Crystal record: YCoAl4 (Cmcm)

YCoAl4 was built from LaCoIn4 (Cmcm; itself a constructed crystal) by replacing In by Al, then replacing La by Y.

How was it computed?
VASP relaxed the cell in PBEsol, with PBE PAW potentials (Al, Co, Y_sv), a 500 eV cutoff, Gaussian smearing of 0.1 eV. A copy was also relaxed with the machine-learned potential PET-OMat-S.

Computing times, on virtual CPUs of a shared Intel Xeon server
Method | k-points | One run
PBEsol (VASP) | 7×5×7 | 94 s on 4 CPUs
r2SCAN (VASP) | 7×5×7 | 6 min on 4 CPUs
PET-OMat-S | n/a | under 1 s on 1 CPU
One run is the wall time to compute the 12-atom cell from scratch, at fixed geometry with those k-points, plus any analysis of its bands, orbitals and charges, which differs between methods.

The properties listed below are for a state with no moment on Co. The density of states is a broadened average over interpolated bands, and can be 20% or more from the value at the Fermi level itself.

What does the calculation predict?
Property | PBEsol | PET-OMat-S
Formation energy (eV/atom) | −0.530 | −0.510
Volume per atom (Å³) | 16.78 | 17.25
Bulk modulus (GPa) | n/a | 90
Density of states within 0.4 eV of E_F (states/eV per atom) | 0.39 | n/a

It has no band gap in PBEsol.

What is known of its stability?
At 0 K, PET-OMat-S finds no imaginary vibration in a supercell of 48 atoms.

Where are the atoms?
Orthorhombic, Cmcm (No. 63), with a = 4.027 Å, b = 15.435 Å, c = 6.480 Å
Co 4c (0, 0.2746, 1/4)
Al 4a (0, 0, 0), 4c (0, 0.4224, 1/4), 8f (0, 0.1903, 0.552)
Y 4c (0, 0.6194, 1/4)